Relaxed structures from a DFT study of perovskite SrTiO3 with 1 La for Sr and 1 N for O in 8 formula units; lowest arrangement found, stress-free

They can include metastable forms, forms that only their symmetry keeps from distorting, and reference structures, such as a clean host or a free molecule. Many lattices were held, and may come from another functional. Learned potentials proposed many of the starting structures, and made any amorphous part.

A crystal, started in the perovskite structure (1 La, 1 N, 23 O, 7 Sr and 8 Ti atoms), loosely relaxed in PBEsol with the lattice free:
40
Lattice="7.7564 0.0028 0.0058 0.0028 7.7599 -0.0034 0.0057 -0.0035 7.8529" pbc="T T T"
O 2.24 0.03 1.917
O 5.562 0.016 1.862
Ti 1.917 1.927 1.912
Ti 5.796 1.927 1.891
O 3.908 2.175 1.904
O 1.735 3.869 1.854
O 3.923 5.612 1.936
Ti 5.82 5.787 1.923
O 0.003 6.064 1.862
O 0.023 1.705 1.97
O 6.069 3.891 1.959
Ti 1.923 5.796 1.998
O 5.807 1.914 3.91
O 2.002 1.983 3.901
Sr 0.007 3.862 3.882
Sr 3.874 3.87 3.872
N 1.939 5.805 3.889
O 5.876 5.873 3.897
Sr 0.007 7.732 3.892
Sr 3.877 7.741 3.882
Ti 1.924 1.926 5.835
Ti 5.821 1.902 5.827
O 0.022 2.173 5.848
O 5.601 3.891 5.831
Ti 1.936 5.787 5.771
Ti 5.826 5.78 5.845
O 1.75 0.03 5.854
O 6.058 0.018 5.912
O 3.907 1.676 5.945
O 2.193 3.868 5.921
O 7.761 5.61 5.935
O 3.924 6.105 5.87
O 1.971 1.873 7.83
O 5.865 1.976 7.835
Sr 0.022 3.881 7.808
Sr 3.857 3.884 7.819
O 5.77 5.831 7.82
O 2.075 5.936 7.819
Sr 0.03 7.717 7.799
La 3.826 7.682 7.806

A crystal, started in the perovskite structure (1 La, 1 N, 23 O, 7 Sr and 8 Ti atoms), relaxed in PBEsol with the lattice free:
40
Lattice="7.8519 0.0041 0.0057 0.0042 7.7524 -0.0021 0.0057 -0.0021 7.7614" pbc="T T T"
O 1.909 3.85 1.667
O 5.857 7.717 1.654
O 0.002 1.885 1.933
Ti 1.937 1.867 1.908
Ti 5.841 1.873 1.922
O 3.925 1.962 1.885
Ti 1.917 5.748 1.91
O 3.932 5.728 1.92
O 0.008 5.815 1.867
Ti 5.828 5.771 1.934
O 2.016 7.719 2.134
O 5.989 3.848 2.162
O 5.868 1.688 3.807
O 1.951 2.185 3.81
O 1.889 5.505 3.823
O 5.931 6 3.82
Sr 3.9 3.802 3.879
La 7.827 3.797 3.894
Sr 3.923 7.735 3.891
Sr 7.837 7.704 3.862
O 5.871 3.862 5.485
O 1.942 7.696 5.531
N 7.845 1.986 5.712
O 3.927 5.807 5.73
Ti 1.872 1.875 5.795
O 3.932 1.883 5.766
Ti 5.913 1.884 5.819
O 7.85 5.705 5.764
Ti 1.948 5.762 5.811
Ti 5.85 5.765 5.82
O 2.004 3.863 5.984
O 5.918 7.696 5.996
O 1.956 1.677 7.733
O 5.887 2.142 7.73
Sr 3.885 3.791 7.707
Sr 7.83 3.821 7.743
O 5.865 5.532 7.707
O 1.983 6.011 7.709
Sr 3.907 7.734 7.701
Sr 7.836 7.71 7.732

A crystal, started in the perovskite structure (1 La, 1 N, 23 O, 7 Sr and 8 Ti atoms), relaxed in r2SCAN+rVV10 with the lattice free:
40
Lattice="7.8543 0.0049 0.0057 0.005 7.7753 -0.0016 0.0057 -0.0016 7.7802" pbc="T T T"
O 1.904 3.858 1.714
O 5.856 7.737 1.701
Ti 1.943 1.88 1.905
Ti 5.846 1.885 1.917
O 3.925 1.962 1.879
O 3.932 5.743 1.939
O 0.007 5.827 1.87
Ti 1.927 5.777 1.907
Ti 5.833 5.793 1.926
O 7.854 1.891 1.959
O 5.982 3.857 2.132
O 2.012 7.738 2.105
O 5.855 1.729 3.82
O 1.97 2.145 3.821
O 1.885 5.559 3.836
O 5.943 5.976 3.834
Sr 3.904 3.815 3.885
La 7.831 3.817 3.891
Sr 7.84 7.729 3.863
Sr 3.921 7.764 3.893
O 5.865 3.873 5.547
O 1.941 7.715 5.586
N 7.848 1.989 5.723
O 3.928 5.827 5.743
Ti 1.87 1.887 5.804
O 3.933 1.88 5.802
Ti 5.917 1.894 5.822
O 7.853 5.723 5.796
Ti 1.952 5.785 5.817
Ti 5.854 5.791 5.825
O 2.008 3.874 5.965
O 5.921 7.717 5.979
Sr 3.892 3.806 7.717
O 5.858 5.585 7.732
O 1.993 5.988 7.733
Sr 7.84 7.734 7.748
Sr 3.91 7.763 7.713
O 1.945 1.715 7.756
O 5.9 2.109 7.755
Sr 7.835 3.841 7.757

A crystal, started in the perovskite structure (LaSr7Ti8NO23), relaxed in LDA with the lattice free:
{"group": "C2", "cell": {"a": 10.862, "b": 10.864, "c": 7.787, "beta": 90.1}, "sites": [["La", "2b", 0, 0.5012, 0.5], ["N", "2b", 0, 0.2649, 0.5], ["O", "2a", 0, 0.2551, 0], ["O", "2a", 0, 0.752, 0], ["O", "2b", 0, 0.757, 0.5], ["O", "4c", 0.1062, 0.6126, 0.2589], ["O", "4c", 0.1071, 0.4014, 0.7507], ["O", "4c", 0.1086, 0.8969, 0.7515], ["O", "4c", 0.1106, 0.1138, 0.2518], ["O", "4c", 0.1399, 0.6465, 0.7456], ["O", "4c", 0.1415, 0.3673, 0.2464], ["O", "4c", 0.1419, 0.8639, 0.2466], ["O", "4c", 0.1427, 0.1461, 0.7492], ["O", "4c", 0.246, 0.5027, 0.5004], ["O", "4c", 0.2489, 0.5092, 0.0001], ["Sr", "2a", 0, 0.0089, 0], ["Sr", "2a", 0, 0.5017, 0], ["Sr", "2b", 0, 0.0054, 0.5], ["Sr", "4c", 0.2459, 0.2545, 0.002], ["Sr", "4c", 0.2499, 0.2544, 0.5], ["Ti", "4c", 0.0006, 0.2536, 0.743], ["Ti", "4c", 0.0007, 0.7549, 0.7513], ["Ti", "4c", 0.2489, 0.0042, 0.2486], ["Ti", "4c", 0.2494, 0.0039, 0.7516]]}
